Relaxed structures: Fm-3m Pt(100) on I41/amd In2S3(001)

8 cells of Pt(100) on 1 of In2S3(001), with [010] along [010]; the film is strained by −2.9% and −2.9% in the plane and +4.2% along its normal. The learned potential PET-MAD placed the film on the substrate, for up to three pairs of terminations. DFT then relaxed up to 6 Å on each side of the interface, with the rest of the substrate held and the rest of the film rigid, and the same atoms of each slab alone.

The strained slab of Fm-3m Pt(100) alone (Pt48), relaxed in r2SCAN+rVV10:
48
Lattice="7.6427 0 0 0 7.6427 0 0 0 24" pbc="T T F"
Pt 0.656 1.468 6.965
Pt 4.478 1.473 6.965
Pt 2.564 3.381 6.964
Pt 6.391 3.382 6.965
Pt 0.656 5.295 6.965
Pt 4.477 5.29 6.964
Pt 2.569 7.203 6.965
Pt 6.386 7.203 6.965
Pt 2.568 1.47 8.957
Pt 6.389 1.47 8.957
Pt 0.657 3.381 8.957
Pt 4.479 3.381 8.957
Pt 2.568 5.292 8.957
Pt 6.389 5.292 8.957
Pt 0.657 7.202 8.957
Pt 4.479 7.202 8.957
Pt 0.659 1.47 10.988
Pt 4.48 1.47 10.988
Pt 2.57 3.381 10.988
Pt 6.391 3.381 10.988
Pt 0.659 5.291 10.988
Pt 4.48 5.291 10.988
Pt 2.57 7.202 10.988
Pt 6.391 7.202 10.988
Pt 2.571 1.469 13.016
Pt 6.392 1.469 13.016
Pt 0.66 3.38 13.016
Pt 4.481 3.38 13.016
Pt 2.571 5.29 13.016
Pt 6.392 5.29 13.016
Pt 0.66 7.201 13.016
Pt 4.481 7.201 13.016
Pt 0.658 1.468 15.06
Pt 4.48 1.468 15.06
Pt 2.569 3.378 15.06
Pt 6.39 3.378 15.06
Pt 0.658 5.289 15.06
Pt 4.48 5.289 15.06
Pt 2.569 7.2 15.06
Pt 6.39 7.2 15.06
Pt 2.567 1.467 17.056
Pt 6.388 1.467 17.056
Pt 0.656 3.378 17.056
Pt 4.478 3.378 17.056
Pt 2.567 5.289 17.056
Pt 6.388 5.289 17.056
Pt 0.656 7.199 17.056
Pt 4.478 7.199 17.056
